Relaxed structures: P63/mmc Ti(0001) on Fm-3m MgO(100)

6 cells of Ti(0001) on 5 of MgO(100), with [11-20] along [011]; the film is strained by +1.0% and −2.8% in the plane and +0.5% along its normal. The learned potential PET-MAD placed the film on the substrate, for up to three pairs of terminations. DFT then relaxed up to 6 Å on each side of the interface, with the rest of the substrate held and the rest of the film rigid, and the same atoms of each slab alone.

The interface (Mg45O45Ti30), relaxed in r2SCAN+rVV10:
120
Lattice="2.9591 0 0 0 14.7953 0 0 0 43.2" pbc="T T F"
Mg 2.956 0 7.449
O 1.477 1.479 7.433
Mg 2.956 2.959 7.449
O 1.477 4.438 7.433
Mg 2.956 5.918 7.449
O 1.477 7.398 7.433
Mg 2.956 8.877 7.449
O 1.477 10.357 7.433
Mg 2.956 11.836 7.449
O 1.477 13.316 7.433
Mg 1.477 1.479 9.537
Mg 1.477 4.438 9.537
Mg 1.477 7.398 9.537
Mg 1.477 10.357 9.537
Mg 1.477 13.316 9.537
O 2.956 -0.001 9.556
O 2.956 2.958 9.556
O 2.956 5.918 9.556
O 2.956 8.877 9.556
O 2.956 11.836 9.556
Mg 2.957 0 11.632
O 1.478 1.479 11.649
Mg 2.957 2.959 11.632
O 1.478 4.438 11.649
Mg 2.957 5.918 11.632
O 1.478 7.397 11.649
Mg 2.957 8.877 11.632
O 1.478 10.356 11.649
Mg 2.957 11.836 11.632
O 1.478 13.315 11.649
O 0 0 13.732
Mg 1.48 1.479 13.732
O 0 2.959 13.732
Mg 1.48 4.439 13.732
O 0 5.918 13.732
Mg 1.48 7.398 13.732
O 0 8.877 13.732
Mg 1.48 10.357 13.732
O 0 11.836 13.732
Mg 1.48 13.316 13.732
Mg 0 0 15.825
O 1.48 1.479 15.825
Mg 0 2.959 15.825
O 1.48 4.439 15.825
Mg 0 5.918 15.825
O 1.48 7.398 15.825
Mg 0 8.877 15.825
O 1.48 10.357 15.825
Mg 0 11.836 15.825
O 1.48 13.316 15.825
O 0 0 17.917
Mg 1.48 1.479 17.917
O 0 2.959 17.917
Mg 1.48 4.439 17.917
O 0 5.918 17.917
Mg 1.48 7.398 17.917
O 0 8.877 17.917
Mg 1.48 10.357 17.917
O 0 11.836 17.917
Mg 1.48 13.316 17.917
Mg 0.003 0.007 20.02
O 1.483 1.486 20.038
Mg 0.003 2.961 20.04
O 1.48 4.433 20.04
Mg 2.958 5.912 20.024
O 1.477 7.396 20.01
Mg 2.957 8.877 20
O 1.479 10.357 20
Mg 0.001 11.835 19.998
O 1.482 13.316 20.008
O 2.956 5.938 22.122
Mg 1.472 7.418 22.093
O 2.953 8.889 22.089
Mg 1.479 10.355 22.084
O 0.004 11.825 22.09
Mg 1.485 13.294 22.085
O 0.006 14.776 22.113
Mg 1.487 1.483 22.16
O 0.007 2.958 22.196
Mg 1.483 4.439 22.168
Mg 2.949 6.018 24.198
O 1.449 7.475 24.196
Mg 2.946 8.914 24.199
O 1.487 10.353 24.193
Mg 0.007 11.797 24.197
O 1.488 13.253 24.193
Mg 0.012 14.693 24.173
O 1.492 1.367 24.256
O 1.494 4.537 24.261
Mg 0.017 2.969 24.405
Ti 1.492 1.084 26.357
Ti 1.526 4.844 26.387
Ti 1.324 7.587 26.5
Ti 1.545 10.393 26.491
Ti 1.491 13.071 26.484
Ti 2.952 2.947 27.361
Ti 0.213 14.287 28.529
Ti 0.464 9.251 28.659
Ti 2.485 6.752 28.805
Ti 2.349 11.736 28.75
Ti 0.943 4.487 29.121
Ti 1.852 1.725 29.179
Ti 2.172 0.217 31.247
Ti 0.692 2.683 31.247
Ti 2.172 5.149 31.247
Ti 0.692 7.615 31.247
Ti 2.172 10.081 31.247
Ti 0.692 12.547 31.247
Ti 2.165 1.937 33.612
Ti 0.686 4.403 33.612
Ti 2.165 6.869 33.612
Ti 0.686 9.334 33.612
Ti 2.165 11.8 33.612
Ti 0.686 14.266 33.612
Ti 2.165 0.235 35.796
Ti 0.686 2.701 35.796
Ti 2.165 5.167 35.796
Ti 0.686 7.633 35.796
Ti 2.165 10.099 35.796
Ti 0.686 12.564 35.796

The strained slab of P63/mmc Ti(0001) alone (Ti30), relaxed in r2SCAN+rVV10:
30
Lattice="2.9591 0 0 0 14.7953 0 0 0 22.4" pbc="T T F"
Ti 2.147 0.248 6.66
Ti 0.667 2.711 6.661
Ti 2.147 5.179 6.659
Ti 0.668 7.644 6.661
Ti 2.15 10.11 6.66
Ti 0.667 12.576 6.66
Ti 2.146 1.969 8.831
Ti 0.667 4.435 8.829
Ti 2.147 6.901 8.83
Ti 0.669 9.366 8.83
Ti 2.145 11.833 8.83
Ti 0.666 14.299 8.829
Ti 2.151 0.244 11.202
Ti 0.671 2.71 11.202
Ti 2.151 5.176 11.202
Ti 0.671 7.642 11.202
Ti 2.151 10.107 11.202
Ti 0.671 12.573 11.202
Ti 2.144 1.963 13.568
Ti 0.665 4.429 13.568
Ti 2.144 6.895 13.568
Ti 0.665 9.361 13.568
Ti 2.144 11.827 13.568
Ti 0.665 14.293 13.568
Ti 2.144 0.262 15.751
Ti 0.665 2.728 15.751
Ti 2.144 5.194 15.751
Ti 0.665 7.659 15.751
Ti 2.144 10.125 15.751
Ti 0.665 12.591 15.751
